Relaxed surfaces of TaON (C2/m)

Miller indices refer to the conventional cell with roughly a = 13.0 Å, b = 3.9 Å, c = 6.7 Å, beta = 107.4°. A slab's termination, or an adsorbate's site, needn't be the most stable one. Unless it was free, the lattice is the bulk crystal's, which may come from another functional.

A (110) slab (12 N, 12 O and 12 Ta atoms), relaxed in r2SCAN:
36
Lattice="6.7221 0 0 -1.9805 6.5167 0 0 0 24.9626" pbc="T T F"
O 0.739 1.262 7.432
N 4.82 2.428 7.923
O 1.977 3.759 7.978
Ta 0.07 2.975 8.177
N -0.855 4.795 8.291
Ta 3.76 4.061 8.558
Ta 0.929 0.066 8.911
N 3.615 6.083 8.969
O 2.818 0.581 9.262
Ta 4.592 1.122 9.451
N 0.026 2.122 9.832
O 3.74 3.297 10.229
O -1.128 6.391 10.999
N 4.767 1.207 11.523
Ta 0.09 2.024 11.842
O 1.906 2.524 12.076
Ta 3.771 2.945 12.289
N -0.848 3.585 12.33
N 3.609 4.877 12.632
Ta -1.01 5.516 12.674
O 0.855 5.937 12.887
Ta 2.671 6.438 13.121
N -0.025 0.738 13.44
O 3.889 2.071 13.963
O -0.979 5.165 14.734
N 2.735 6.34 15.131
Ta 0.15 0.823 15.511
O 1.924 1.364 15.7
N 5.869 2.379 15.994
Ta 3.813 1.879 16.052
Ta -0.998 4.401 16.404
N 3.616 3.667 16.671
Ta 2.691 5.487 16.785
O 0.784 4.703 16.984
N 4.663 6.034 17.04
O 4.003 0.683 17.53

A (010) slab (24 N, 24 O and 24 Ta atoms), relaxed in r2SCAN:
72
Lattice="6.7221 0 0 2.7612 12.4489 0 0 0 24.5489" pbc="T T F"
O 2.771 1.8 7.157
O 6.712 10.648 7.157
N 5.596 0.661 7.316
N 3.888 11.788 7.316
O 3.95 4.314 7.405
O 5.533 8.135 7.405
N 6.625 3.081 7.481
N 2.858 9.368 7.481
Ta 0.979 1.302 7.623
Ta 4.683 2.397 7.58
Ta 4.801 10.051 7.58
Ta 8.504 11.147 7.623
Ta 3.778 4.938 9.153
N 5.866 5.52 9.232
N 3.617 6.929 9.232
Ta 5.706 7.51 9.153
Ta 6.83 3.87 9.302
O 1.895 4.464 9.315
O 7.588 7.985 9.315
Ta 2.653 8.579 9.302
N 4.715 2.866 9.416
N 4.768 9.583 9.416
O 1.002 1.535 9.458
O 8.481 10.914 9.458
O 3.88 4.518 11.198
O 5.603 7.931 11.198
N 6.692 3.188 11.276
N 2.792 9.261 11.276
N 5.595 0.671 11.446
O 2.846 1.727 11.418
Ta 4.648 2.313 11.385
Ta 4.835 10.136 11.385
O 6.638 10.722 11.418
N 3.889 11.778 11.446
Ta 0.978 1.279 11.496
Ta 8.505 11.17 11.496
O 1.896 4.498 13.131
Ta 3.764 4.945 13.053
N 5.869 5.554 13.103
N 3.614 6.895 13.103
Ta 5.719 7.504 13.053
O 7.587 7.951 13.131
Ta 6.816 3.911 13.164
Ta 2.668 8.538 13.164
N 4.772 3.037 13.273
N 4.711 9.412 13.273
O 0.861 1.706 13.35
O 8.622 10.743 13.35
N 6.748 3.358 15.133
O 3.74 4.69 15.091
O 5.744 7.759 15.091
N 2.735 9.091 15.133
O 2.846 1.76 15.234
Ta 4.634 2.354 15.247
Ta 4.849 10.094 15.247
O 6.637 10.689 15.234
N 5.598 0.705 15.317
N 3.886 11.744 15.317
Ta 0.964 1.286 15.396
Ta 8.519 11.163 15.396
Ta 3.762 4.923 16.925
Ta 5.721 7.526 16.925
Ta 6.781 3.827 16.969
Ta 2.702 8.622 16.969
O 0.791 1.911 17.144
N 4.839 3.144 17.067
N 4.645 9.305 17.067
O 8.692 10.538 17.144
N 5.868 5.563 17.233
N 3.615 6.886 17.233
O 1.97 4.424 17.392
O 7.513 8.025 17.392

A (100) slab (8 N, 8 O and 8 Ta atoms), relaxed in r2SCAN:
24
Lattice="3.8596 0 0 0 6.7221 0 0 0 25.9957" pbc="T T F"
N 0 6.098 7.563
O 0 3.094 8.132
Ta 0 1.067 8.41
O 1.93 1.218 8.689
Ta 0 4.791 8.934
N 1.93 4.923 9.732
N 0 0.156 10.161
Ta 1.93 0.118 10.793
O 0 3.879 11.16
O 1.93 1.924 11.424
Ta 1.93 3.813 11.616
N 1.93 5.846 12.385
N 1.93 3.638 13.611
Ta 1.93 5.67 14.379
O 1.93 0.837 14.572
O 0 5.605 14.836
Ta 1.93 2.644 15.202
N 0 2.605 15.835
N 1.93 4.56 16.264
Ta 0 4.692 17.061
O 1.93 1.543 17.306
Ta 0 1.694 17.586
O 0 6.389 17.864
N 0 3.386 18.433

A (001) slab (8 N, 8 O and 8 Ta atoms), relaxed in r2SCAN:
24
Lattice="3.8596 0 0 1.9298 6.5319 0 0 0 27.6301" pbc="T T F"
O 1.93 5.81 7.426
O 1.93 3.297 9.11
Ta 1.93 5.642 9.135
Ta 3.86 2.945 9.573
N 3.86 5.098 9.707
N 3.86 1.039 9.766
N 3.86 3.031 11.49
N 1.93 5.511 11.72
Ta 3.86 1.032 11.933
Ta 3.86 4.974 11.903
O 1.93 0.673 12.009
O 3.86 1.371 13.831
O 3.86 4.743 13.799
O 1.93 5.442 15.621
Ta 3.86 1.14 15.727
Ta 3.86 5.083 15.697
N 1.93 0.604 15.91
N 3.86 3.084 16.14
N 3.86 1.016 17.923
N 3.86 5.075 17.864
Ta 3.86 3.169 18.057
Ta 1.93 0.472 18.495
O 1.93 2.817 18.52
O 1.93 0.304 20.204

A (110) slab (20 N, 20 O and 20 Ta atoms), relaxed in r2SCAN with the first 24 atoms held:
60
Lattice="6.7221 0 0 -1.9805 6.5167 0 0 0 32.3355" pbc="T T F"
N 3.607 4.877 12.682
Ta -0.992 5.447 12.858
O 0.867 5.9 12.999
Ta 2.681 6.476 13.177
N -0.032 0.789 13.435
O 3.862 2.052 13.826
O -1.1 5.267 14.823
N 4.774 0.013 15.215
Ta 0.08 0.842 15.472
O 1.894 1.419 15.65
Ta 3.754 1.872 15.791
N 5.876 2.442 15.967
N 3.607 3.734 16.368
Ta -0.992 4.304 16.545
O 0.867 4.757 16.685
Ta 2.681 5.333 16.864
N 4.709 6.163 17.121
O 3.862 0.909 17.513
O -1.1 4.124 18.509
N 2.794 5.387 18.901
Ta 4.822 6.216 19.158
O 1.894 0.276 19.337
Ta 3.754 0.729 19.477
N 5.876 1.299 19.654
O 0.802 1.181 7.502
N 4.865 2.378 7.898
O 2.018 3.712 7.927
Ta 0.097 2.913 8.173
N -0.811 4.745 8.353
Ta 3.798 4.027 8.495
Ta 0.975 0.01 9.015
N 3.641 6.018 8.972
O 2.858 0.534 9.296
Ta 4.64 1.063 9.452
N 0.024 2.07 9.83
O 3.751 3.27 10.179
O -1.11 6.399 11.113
N 4.778 1.168 11.512
Ta 0.113 1.983 11.831
O 1.905 2.572 12.035
Ta 3.774 3.011 12.156
N -0.849 3.571 12.334
N 3.61 2.605 20.002
Ta 5.709 3.165 20.18
O 0.857 3.604 20.3
Ta 2.648 4.193 20.504
N 4.705 5.008 20.824
O 1.891 6.293 21.222
O 5.732 2.906 22.157
N 2.737 4.106 22.506
Ta 4.843 5.113 22.883
O -0.097 5.642 23.04
Ta 1.787 6.166 23.321
N 5.843 0.158 23.364
Ta 5.685 2.149 23.84
N 3.572 1.431 23.983
Ta 2.664 3.263 24.162
O 0.743 2.464 24.408
N 4.618 3.798 24.437
O 1.959 4.995 24.833
